Relaxed structures: amorphous Al51Si49 oxynitride with 32% N

A learned potential made each cell by melting and quenching, and DFT then relaxed it at 0 K.

A cell of the glass, with its volume free (Al21N19O41Si19), relaxed in r2SCAN+rVV10:
100
Lattice="10.4548 0 0 0 10.4548 0 0 0 10.4548" pbc="T T T"
O 9.187 4.893 0.011
O 2.662 10.276 0.063
N 0.793 3.235 0.492
Si 2.031 6.991 0.546
O 0.883 8.214 0.824
N 6.894 0.229 1.186
O 8.706 2.249 1.246
Al 10.131 1.172 1.338
Si 6.275 4.787 1.338
O 4.639 9.009 1.325
N 3.443 2.749 1.377
O 5.165 5.937 1.665
Si 1.854 2.94 1.832
Al 9.127 4.598 1.833
Si 7.245 1.893 1.868
O 8.472 7.954 1.916
N 6.212 3.218 1.978
O 10.256 5.914 2.045
N 2.44 6.272 2.003
O 7.568 5.45 2.207
Al 10.204 7.854 2.247
Si 5.54 9.997 2.204
O 1.18 1.472 2.32
Al 8.114 9.625 2.428
N 9.916 10.048 2.471
O 4.736 0.789 2.721
Si 3.925 5.955 2.665
Al 4.615 2.622 2.819
O 1.62 3.892 3.127
Al 7.511 7.074 3.112
Al 1.139 5.582 3.179
N 6.425 8.898 3.239
O 9.451 3.679 3.288
O 7.416 1.352 3.45
Al 0.947 0.133 3.484
O 3.978 7.386 3.623
N 4.239 4.555 3.653
N 0.529 7.322 3.935
O 2.455 9.618 3.991
O 6.186 6.556 4.292
Si 5.388 8.034 4.326
Al 2.262 7.672 4.374
O 8.487 7.349 4.541
O 5.119 2.417 4.577
Al 5.897 4.809 4.67
Si 6.684 2.104 4.783
Si 8.992 3.877 4.793
O 2.278 5.831 4.868
N 7.315 3.699 4.956
O 0.737 0.797 5.058
Si 3.335 4.615 5.137
Si 9.832 6.81 5.204
Si 3.246 9.736 5.508
N 4.71 8.878 5.562
N 9.688 5.142 5.69
O 7.031 1.059 5.959
O 9.576 2.675 5.96
O 4.757 5.145 6.026
O 2.15 8.495 6.045
Si 10.329 1.228 6.299
N 2.821 3.599 6.47
O 10.266 7.536 6.609
O 9.277 0.11 6.787
N 3.552 0.312 6.763
Si 7.7 0.202 7.149
O 6.905 9.227 7.146
Al 2.707 1.811 7.203
Al 9.421 4.047 7.276
Si 1.203 7.927 7.281
Al 4.512 4.03 7.368
Al 4.988 9.505 7.374
O 0.911 1.525 7.53
O 5.555 2.731 7.475
O 2.141 6.592 7.628
Al 2.02 4.79 7.793
O 5.156 7.646 8.006
O 7.92 6.442 8.223
N 7.99 3.562 8.303
Al 6.955 7.83 8.338
N 0.458 4.03 8.435
O 1.029 8.924 8.487
Si 6.715 2.479 8.615
O 3.705 4.981 8.605
Al 3.784 6.756 8.606
N 7.364 0.869 8.678
O 2.789 2.226 8.974
Al 0.962 2.185 9.3
Al 7.834 5.09 9.258
N 5.008 10.056 9.314
O 7.363 8.789 9.748
O 5.701 2.384 9.926
Si 6.661 10.241 9.854
N 3.232 7.692 10.034
O 0.208 0.706 10.135
Si 0.305 4.592 10.063
O 1.257 5.899 10.059
Al 1.104 9.615 10.067
O 6.446 5.021 10.236
Al 4.018 2.045 10.263
Si 3.911 9.241 10.347

A cell of the glass, with its volume free (Al21N19O41Si19), relaxed in r2SCAN+rVV10:
100
Lattice="10.4457 0 0 0 10.4457 0 0 0 10.4457" pbc="T T T"
N 0.107 2.706 0.037
Si 0.721 8.481 0.09
N 7.372 9.649 0.061
N 7.617 2.007 0.223
O 2.831 2.325 0.225
O 2.288 7.955 0.237
O 10.353 7.095 0.48
Si 9.061 2.964 0.677
N 1.527 5.018 0.726
Al 3.211 6.225 0.678
Si 3.554 8.97 0.76
N 4.529 7.665 1.144
O 5.867 3.688 1.164
O 0.513 9.627 1.169
Si 0.407 5.911 1.61
O 5.767 0.358 1.832
Si 7.157 9.825 1.766
Al 6.212 2.063 1.909
O 9.319 5.661 2.036
O 3.021 9.709 2.15
O 9.052 3.033 2.247
O 3.544 5.427 2.404
O 6.277 5.9 2.442
Si 5.595 7.46 2.415
Al 5.024 4.434 2.524
O 8.344 0.215 2.621
N 7.003 8.391 2.613
Al 1.265 10.056 2.688
O 4.51 2.448 2.789
Al 3.862 0.751 2.853
O 1.22 6.566 2.864
Al 7.976 5.917 3.091
O 2.042 1.123 3.277
O 6.767 2.325 3.601
Si 2.275 5.503 3.584
O 1.63 4.035 3.669
Al 8.436 2.809 3.818
Si 9.04 0.091 4.134
N 5.053 7.656 4.091
N 0.062 9.537 4.05
O 8.184 4.486 4.246
O 4.667 0.056 4.251
O 5.191 4.509 4.315
Al 2.018 2.508 4.359
Al 5.249 2.685 4.618
Al 6.856 8.297 4.554
N 8.171 6.878 4.737
N 9.409 1.641 4.802
Al 4.636 6.044 4.987
N 2.836 6.14 5.011
Al 9.488 8.171 5.026
Si 4.364 9.103 4.987
O 3.571 2.437 5.183
N 8.094 9.559 5.186
N 2.739 8.888 5.408
Si 8.396 5.369 5.624
Al 1.08 9.498 5.703
O 1.349 2.212 6.014
O 9.965 5.236 6.021
Si 2.332 7.298 6.178
N 0.481 7.691 6.191
N 5.631 8.909 6.223
Si 10.235 1.638 6.311
O 5.917 2.753 6.251
O 5.415 6.24 6.602
O 7.473 4.918 6.804
N 10.424 10.43 6.83
Al 3.049 2.634 6.904
Al 7.185 9.814 6.869
O 3.901 4.247 7.103
Al 5.793 4.422 7.074
Si 0.156 6.236 7.137
Si 5.085 7.708 7.346
O 1.746 6.002 7.379
O 3.474 7.578 7.431
O 9.763 2.482 7.582
Al 5.655 1.937 7.817
N 8.268 8.746 8
N 6.919 0.714 8.105
N 3.913 1.562 8.097
Si 9.734 9.606 8.161
Al 2.936 5.054 8.326
O 9.792 6.1 8.476
O 6.016 3.562 8.638
O 1.869 3.7 8.744
O 5.786 8.018 8.75
O 1.542 0.795 8.995
Al 0.107 1.749 8.964
O 0.379 8.737 9.004
O 9.351 0.418 9.248
Si 7.281 8.318 9.383
Si 3.043 1.129 9.46
Si 7.696 0.638 9.592
O 3.833 5.585 9.673
Al 9.037 6.038 9.995
Al 6.794 3.665 10.132
O 7.635 6.969 10.164
O 3.714 10.212 10.186
Si 1.623 3.484 10.384
O 8.413 4.392 10.374

A cell of the glass, with its volume free (Al20N20O40Si20), relaxed in r2SCAN+rVV10:
100
Lattice="10.3011 0 0 0 10.3011 0 0 0 10.3011" pbc="T T T"
O 2.256 2.095 0.229
Si 4.198 6.818 0.347
N 9.519 8.211 0.269
Al 6.067 0.083 0.409
N 4.283 0.281 0.404
Si 0.4 9.456 0.381
O 2.901 5.669 0.546
N 5.001 2.978 0.597
Si 7.857 8.089 0.602
N 9.767 0.559 0.777
N 7.307 1.514 0.902
Si 3.791 1.795 0.907
Al 0.706 2.224 1.238
N 7.5 4.271 1.153
N 1.775 9.038 1.246
Si 6.497 2.976 1.438
N 7.235 9.368 1.448
O 7.493 6.797 1.576
O 4.492 7.588 1.725
O 0.7 4.056 1.773
Si 8.313 0.349 1.859
Al 9.119 4.37 1.981
Al 2.254 5.082 2.339
O 3.6 1.833 2.549
Si 1.542 8.386 2.774
N 1.442 6.674 2.868
O 0.7 1.709 2.972
O 6.104 2.695 3.086
O 9.143 5.803 3.193
O 8.869 3.262 3.318
N 3.864 4.42 3.275
Si 7.652 6.621 3.25
Al 4.364 8.14 3.366
O 0.307 9.136 3.442
N 8.53 0.483 3.525
Si 4.44 2.822 3.528
O 2.821 8.933 3.746
O 6.378 5.756 3.76
Al 0.198 3.027 4.012
Si 0.364 6.061 4.023
O 7.988 7.95 4.032
Al 0.127 0.368 4.306
Al 7.904 2.173 4.329
O 0.923 4.554 4.301
Si 4.818 5.453 4.326
O 5.663 8.881 4.346
O 4.054 6.839 4.419
Al 7.394 9.561 4.46
O 2.125 0.999 4.922
O 6.758 0.939 5.075
N 4.454 2.266 5.205
O 9.74 2 5.318
O 0.148 6.828 5.365
Al 2.442 9.525 5.446
O 4.845 4.851 5.825
Si 2.964 1.869 5.97
Si 5.95 2.04 5.996
N 7.215 3.184 6.003
Si 5.339 8.858 6.011
O 4.087 9.837 6.037
N 0.581 9.76 6.069
O 2.293 3.308 6.433
Al 0.403 8 6.571
N 6.988 9.16 6.61
O 7.379 6.001 6.812
Al 3.569 4.466 6.909
O 2.298 8.146 6.924
Al 9.357 2.29 7.029
O 4.934 7.602 6.957
Si 7.511 4.438 7.179
O 5.799 1.292 7.444
O 2.743 1.136 7.495
Al 7.655 7.541 7.563
Al 1.143 0.233 7.657
N 9.077 3.943 7.694
Si 6.946 0.175 7.763
Si 3.536 7.449 7.809
N 9.445 7.713 7.834
N 3.17 5.83 8.01
O 8.338 1.1 8.078
O 0.453 1.808 8.062
O 3.874 3.384 8.357
Al 2.132 2.666 8.475
O 6.643 4.354 8.655
N 1.261 4.205 9.068
Si 9.902 4.181 9.121
O 6.697 9.841 9.186
Si 2.109 5.593 9.3
Si 9.872 7.117 9.307
O 1.319 9.778 9.269
Al 5.065 4.035 9.439
O 1.152 6.88 9.418
N 3.786 7.948 9.441
O 7.293 7.291 9.497
O 9.227 5.589 9.8
Al 8.672 1.522 9.863
Al 7.159 5.566 10.224
O 5.317 5.697 10.234
Al 3.003 9.39 10.249
O 9.618 2.97 10.255

A cell of the glass, with its volume free (Al21N19O41Si19), relaxed in r2SCAN+rVV10:
100
Lattice="10.5724 0 0 0 10.5724 0 0 0 10.5724" pbc="T T T"
O 6.451 1.725 0.141
O 8.219 10.059 0.414
Si 9.086 3.671 0.517
O 3.099 0.245 0.587
Al 4.729 1.143 0.606
O 10.356 7.636 0.738
Si 6.869 9.124 0.718
O 5.381 9.881 0.748
Si 9.424 0.644 0.85
O 1.778 2.858 0.896
O 1.143 5.663 0.91
Al 3.594 9.109 0.909
N 8.788 2.183 1.197
O 3.535 4.776 1.283
Si 2.031 4.317 1.509
N 8.881 4.97 1.595
O 6.256 5.062 1.557
O 4.232 7.493 1.553
Al 9.373 8.661 1.701
Al 4.756 5.812 1.813
Al 10.233 6.153 1.839
Al 7.024 2.132 1.909
O 5.193 2.063 2.226
N 7.482 8.563 2.211
N 9.683 10.322 2.382
Si 7.482 4.927 2.603
O 2.945 9.181 2.723
N 9.602 7.371 3.122
Al 3.368 7.538 3.137
O 7.374 3.405 3.205
N 1.545 4.309 3.204
O 7.326 1.02 3.265
Al 7.954 10.043 3.403
N 1.716 0.894 3.454
Si 0.134 0.343 3.606
Si 7.938 7.55 3.597
O 4.44 6.236 3.667
O 1.804 7.023 3.741
O 4.431 0.316 3.826
Si 4.791 1.896 3.873
N 7.241 6.053 3.864
Si 2.906 10.355 3.922
Al 1.816 2.642 3.993
O 9.939 1.638 4.148
O 3.53 2.8 4.246
Al 8.289 2.279 4.443
Si 1.701 5.471 4.439
Al 0.111 7.612 4.561
O 0.217 9.564 4.593
N 7.82 8.823 4.731
Al 5.729 6.2 4.879
O 0.21 5.787 5.056
O 5.762 2.143 5.167
O 9.025 3.693 5.277
N 2.768 9.726 5.492
O 1.172 2.828 5.824
O 7.99 1.267 5.893
N 2.486 5.52 5.973
N 5.926 7.501 6.178
Si 6.959 8.883 6.218
Al 1.121 9.493 6.165
Si 10.219 3.423 6.251
O 5.3 5.103 6.304
Si 6.475 1.234 6.389
N 0.289 7.854 6.436
N 5.886 10.206 6.475
Al 0.897 6.143 6.835
Al 4.084 9.969 6.761
Si 3.724 5.016 7.004
Al 2.255 2.281 7.218
O 3.676 1.098 7.3
O 10.372 4.785 7.325
Si 5.779 6.376 7.429
N 8.114 8.68 7.472
O 9.835 2.492 7.56
Si 9.77 8.567 7.555
O 0.028 10.068 7.555
N 3.508 3.519 7.652
N 6.153 2.071 7.95
O 3.441 8.86 7.975
N 4.23 6.263 8.193
Si 4.483 2.267 8.267
O 7.109 6.081 8.276
O 1.659 6.625 8.498
O 1.424 1.662 8.611
Al 9.492 3.894 8.595
Al 10.257 0.95 8.668
Si 3.125 7.471 8.689
Al 7.922 7.519 8.882
O 9.807 7.559 8.92
O 8.464 1.026 8.962
Si 7.258 2.005 9.277
O 7.987 3.546 9.566
O 4.07 2.038 9.802
O 10.307 4.035 10.085
Al 0.924 7.055 10.118
O 2.595 7.991 10.23
O 6.882 7.984 10.176
N 0.164 0.535 10.431
Al 1.814 1.393 10.449

A cell of the glass, with its volume free (Al19N19O40Si20), relaxed in r2SCAN+rVV10:
98
Lattice="10.4417 0 0 0 10.4417 0 0 0 10.4417" pbc="T T T"
O 9.663 7.224 0.148
O 9.673 0.408 0.242
N 4.755 4.004 0.562
O 6.981 7.955 0.558
N 1.829 10.013 0.606
N 8.239 2.724 0.686
Si 3.294 0.364 0.925
Si 4.576 2.355 0.947
Al 8.384 4.355 1.642
O 6.908 5.277 1.631
Si 10.308 6.939 1.609
N 1.72 7.049 1.582
O 3.042 1.968 1.742
O 4.349 9.916 1.829
Si 7.406 1.942 1.944
Si 5.345 5.043 1.871
O 4.283 6.303 1.899
N 5.746 1.756 2.049
Al 1.582 8.874 2.019
O 7.824 0.337 2.135
N 9.764 5.439 2.107
O 10.193 8.588 2.084
Al 9.525 10.267 2.403
O 2.138 4.705 2.624
Al 5.895 10.385 2.672
O 0.072 1.175 2.847
Si 2.889 6.191 2.775
Al 2.193 2.934 3.032
O 8.012 2.979 3.126
O 5.044 4.3 3.239
Al 0.379 4.976 3.511
O 1.949 9.312 3.59
O 0.668 3.324 3.955
O 9.554 9.802 4.23
N 3.218 2.369 4.364
N 3.041 6.584 4.385
O 8.158 7.623 4.418
N 6.704 10.006 4.355
Al 10.394 1.82 4.487
Al 4.697 3.34 4.593
O 0.288 6.3 4.58
O 7.997 4.868 4.696
Si 7.766 3.24 4.769
Al 0.852 9.554 4.847
Si 8.124 9.196 4.901
O 5.967 6.457 5.079
Si 7.532 6.355 5.194
N 6.262 2.612 5.321
O 1.218 0.793 5.429
Al 5.904 0.73 5.51
Si 2.85 1.334 5.588
N 9.062 2.47 5.62
Al 4.37 6.213 5.558
Al 1.632 6.685 5.57
N 4.15 0.32 5.891
N 4.304 4.375 6.127
O 1.321 8.466 6.209
O 8.664 9.263 6.431
O 7.962 6.473 6.791
N 1.777 5.288 6.895
O 2.554 2.382 6.973
Si 2.906 4.055 7.032
O 3.946 7.158 6.994
Al 5.785 3.699 7.084
O 6.356 0.137 7.193
Si 8.98 2.99 7.248
O 7.542 3.985 7.226
Al 4.57 10.031 7.522
Al 9.395 8.484 7.769
Al 1.759 9.056 7.834
N 9.739 4.404 7.867
Si 8.283 5.334 7.89
O 10.306 6.975 7.874
Si 0.579 5.506 8.09
O 2.86 10.397 8.072
O 5.658 2.317 8.151
Si 6.824 1.216 8.338
N 8.503 1.79 8.352
O 5.604 4.953 8.387
Si 4.075 7.487 8.551
O 0.27 9.583 8.644
O 3.296 3.756 8.698
Al 2.833 1.725 8.75
N 5.073 8.768 8.803
O 8.082 8.397 8.914
O 2.456 7.879 8.963
O 1.176 1.608 9.335
O 7.904 5.807 9.392
Si 4.496 4.638 9.462
O 1.175 5.427 9.593
O 3.902 6.205 9.689
Al 6.577 9.16 9.728
Si 0.682 0.207 9.929
N 7.028 0.479 9.855
N 4.043 1.293 10.125
Si 8.473 1.423 10.054
Si 8.127 7.252 10.109
Al 2.182 6.63 10.249
